Relaxed crystal structures

SnBrF (Pnma), relaxed in r2SCAN+rVV10:
{"group": "Pnma", "cell": {"a": 6.248, "b": 4.338, "c": 10.724}, "sites": [["Sn", "4c", 0.2052, 0.25, 0.0843], ["F", "4c", 0.8996, 0.25, -0.0229], ["Br", "4c", 0.3962, 0.25, 0.8587]]}

GeBrF (Pnma), relaxed in r2SCAN+rVV10:
{"group": "Pnma", "cell": {"a": 6.043, "b": 4.273, "c": 10.427}, "sites": [["Ge", "4c", 0.2006, 0.25, 0.0642], ["F", "4c", 0.9052, 0.25, -0.0216], ["Br", "4c", 0.3896, 0.25, 0.8565]]}

GeCl2 (Pnma), relaxed in r2SCAN+rVV10:
{"group": "Pnma", "cell": {"a": 8.799, "b": 3.798, "c": 9.027}, "sites": [["Ge", "4c", 0.3033, 0.25, 0.0503], ["Cl", "4c", 0.3431, 0.25, 0.4383], ["Cl", "4c", 0.4605, 0.25, 0.8417]]}

BiOF (Pnma), relaxed in r2SCAN+rVV10:
{"group": "Pnma", "cell": {"a": 6.227, "b": 3.742, "c": 7.329}, "sites": [["Bi", "4c", 0.2194, 0.25, 0.0888], ["O", "4c", 0.8626, 0.25, 0.0647], ["F", "4c", 0.4519, 0.25, 0.8328]]}

BiOCl (Pnma), relaxed in r2SCAN+rVV10:
{"group": "Pnma", "cell": {"a": 7.127, "b": 3.816, "c": 8.548}, "sites": [["Bi", "4c", 0.1812, 0.25, 0.0833], ["O", "4c", 0.8797, 0.25, 0.0461], ["Cl", "4c", 0.4568, 0.25, 0.8302]]}

TiO2 (Pnma), relaxed in r2SCAN+rVV10:
{"group": "Pnma", "cell": {"a": 9.314, "b": 2.954, "c": 4.846}, "sites": [["Ti", "4c", 0.1352, 0.25, 0.0995], ["O", "4c", 0.2617, 0.25, 0.3966], ["O", "4c", 0.9786, 0.25, 0.7871]]}

AlSeBr (Pnma), relaxed in r2SCAN+rVV10:
{"group": "Pnma", "cell": {"a": 15.646, "b": 3.827, "c": 5.512}, "sites": [["Al", "4c", 0.1861, 0.25, 0.0452], ["Se", "4c", 0.3182, 0.25, 0.2741], ["Br", "4c", 0.066, 0.25, 0.2702]]}
